Relaxed crystal structures

Cs2In4O7 (P-31m), relaxed in r2SCAN:
{"group": "P-31m", "cell": {"a": 5.729, "c": 7.467}, "sites": [["Cs", "2c", "1/3", "2/3", 0], ["In", "2d", "1/3", "2/3", 0.5], ["In", "2e", 0, 0, 0.2764], ["O", "1a", 0, 0, 0], ["O", "6k", 0.353, 0, 0.3413]]}
